Relaxed surfaces of Ag2ZnGeSe4 (I-4)

Miller indices refer to the conventional cell with roughly a = 6.0 Å, c = 10.9 Å. A slab's termination, or an adsorbate's site, needn't be the most stable one. Unless it was free, the lattice is the bulk crystal's, which may come from another functional.

A (101) slab (12 Ag, 6 Ge, 24 Se and 6 Zn atoms), relaxed in r2SCAN+rVV10 with the first 22 atoms held:
48
Lattice="6.9055 0 0 -1.7267 10.781 0 0 0 30.1351" pbc="T T F"
Se 1.871 0.549 11.747
Se 4.46 5.939 11.747
Ag 0.863 2.902 12.445
Ag 3.453 8.293 12.445
Se 5.302 2.382 13.272
Se 0.986 7.772 13.272
Zn 4.316 4.561 13.756
Zn 0 9.952 13.756
Se 1.999 4.227 14.445
Se 4.588 9.617 14.445
Ge 5.179 0.829 15.068
Ge 0.863 6.22 15.068
Se 2.914 0.306 15.561
Se 5.504 5.697 15.561
Ag 1.727 2.488 16.379
Ag 4.316 7.878 16.379
Se 6.187 1.793 16.992
Se 1.871 7.183 16.992
Ag 5.179 4.146 17.69
Ag 0.863 9.537 17.69
Se 2.712 3.625 18.517
Se 5.302 9.016 18.517
Se 0.58 0.947 8.008
Se 3.442 6.694 8.04
Ag 2.903 1.637 8.485
Se 4.678 3.295 8.917
Se 0.012 8.375 8.968
Zn 0.153 2.939 9.22
Zn 2.387 8.418 9.262
Ge 3.445 5.177 9.775
Ge -1.009 10.267 9.93
Se 1.2 4.615 10.438
Se 3.579 10.056 10.5
Ag 4.177 1.675 11.033
Ag -0.097 6.887 11.089
Zn 6.066 0.409 19.081
Zn 1.864 5.816 19.104
Se 3.714 0.137 19.63
Se -0.524 5.512 19.577
Ge 5.195 7.443 20.342
Ge 2.62 2.158 20.419
Se 0.26 1.793 20.755
Se 3.003 6.834 20.948
Ag 1.415 8.898 21.073
Ag 5.349 3.862 21.193
Ag -1.045 10.401 21.848
Se 3.42 2.872 22.419
Se -0.678 8.026 22.37

A (001) slab (6 Ag, 3 Ge, 12 Se and 3 Zn atoms), relaxed in r2SCAN+rVV10 with the first 10 atoms held:
24
Lattice="5.9802 0 0 0 5.9802 0 0 0 30.7782" pbc="T T F"
Zn 0 0 12.659
Ag 2.99 2.99 12.659
Se 4.676 1.538 14.034
Se 1.305 4.442 14.034
Ag 2.99 0 15.389
Ge 0 2.99 15.389
Se 1.452 1.685 16.744
Se 4.528 4.295 16.744
Ag 0 0 18.119
Zn 2.99 2.99 18.119
Ag 0 0 8.421
Se 4.067 1.557 8.548
Se 1.913 4.423 8.548
Ag 0 2.99 9.726
Ge 2.99 0 9.94
Se 1.519 1.32 11.33
Se 4.461 4.66 11.33
Se 4.358 1.469 19.554
Se 1.622 4.511 19.554
Ge 2.99 0 20.844
Ag 0 2.99 21.023
Zn 0 0 22.24
Se 1.746 1.426 22.395
Se 4.235 4.554 22.395
